Relaxed crystal structures

Fe3B4 (Immm), relaxed in r2SCAN:
{"group": "Immm", "cell": {"a": 2.909, "b": 2.94, "c": 12.666}, "sites": [["Fe", "2a", 0, 0, 0], ["Fe", "4j", 0.5, 0, 0.316], ["B", "4i", 0, 0, 0.4323], ["B", "4j", 0.5, 0, 0.147]]}

Fe5B6 (Cmmm), relaxed in r2SCAN:
{"group": "Cmmm", "cell": {"a": 2.931, "b": 20.336, "c": 2.904}, "sites": [["Fe", "2a", 0, 0, 0], ["Fe", "4i", 0, 0.3828, 0], ["Fe", "4j", 0, 0.1964, 0.5], ["B", "4i", 0, 0.275, 0], ["B", "4j", 0, 0.0898, 0.5], ["B", "4j", 0, 0.4579, 0.5]]}

Fe3B2 (P4/mbm), relaxed in r2SCAN:
{"group": "P4/mbm", "cell": {"a": 5.525, "c": 2.896}, "sites": [["Fe", "2a", 0, 0, 0], ["Fe", "4h", 0.1757, 0.6757, 0.5], ["B", "4g", 0.3848, 0.8848, 0]]}

Fe5B2 (Cmmm), relaxed in r2SCAN:
{"group": "Cmmm", "cell": {"a": 2.9, "b": 16.402, "c": 2.862}, "sites": [["Fe", "2a", 0, 0, 0], ["Fe", "4i", 0, 0.1797, 0], ["Fe", "4j", 0, 0.4138, 0.5], ["B", "4j", 0, 0.2805, 0.5]]}

Fe5B3 (I4/mcm), relaxed in r2SCAN:
{"group": "I4/mcm", "cell": {"a": 5.377, "c": 9.922}, "sites": [["Fe", "4c", 0, 0, 0], ["Fe", "16l", 0.1705, 0.6705, 0.1466], ["B", "4a", 0, 0, 0.25], ["B", "8h", 0.3819, 0.8819, 0]]}

Fe3B (I-4), relaxed in r2SCAN:
{"group": "I-4", "cell": {"a": 8.605, "c": 4.268}, "sites": [["Fe", "8g", 0.0212, 0.1387, 0.2357], ["Fe", "8g", 0.0861, 0.6039, 1.0018], ["Fe", "8g", 0.1829, 0.715, 0.511], ["B", "8g", 0.0346, 0.2069, 0.7329]]}
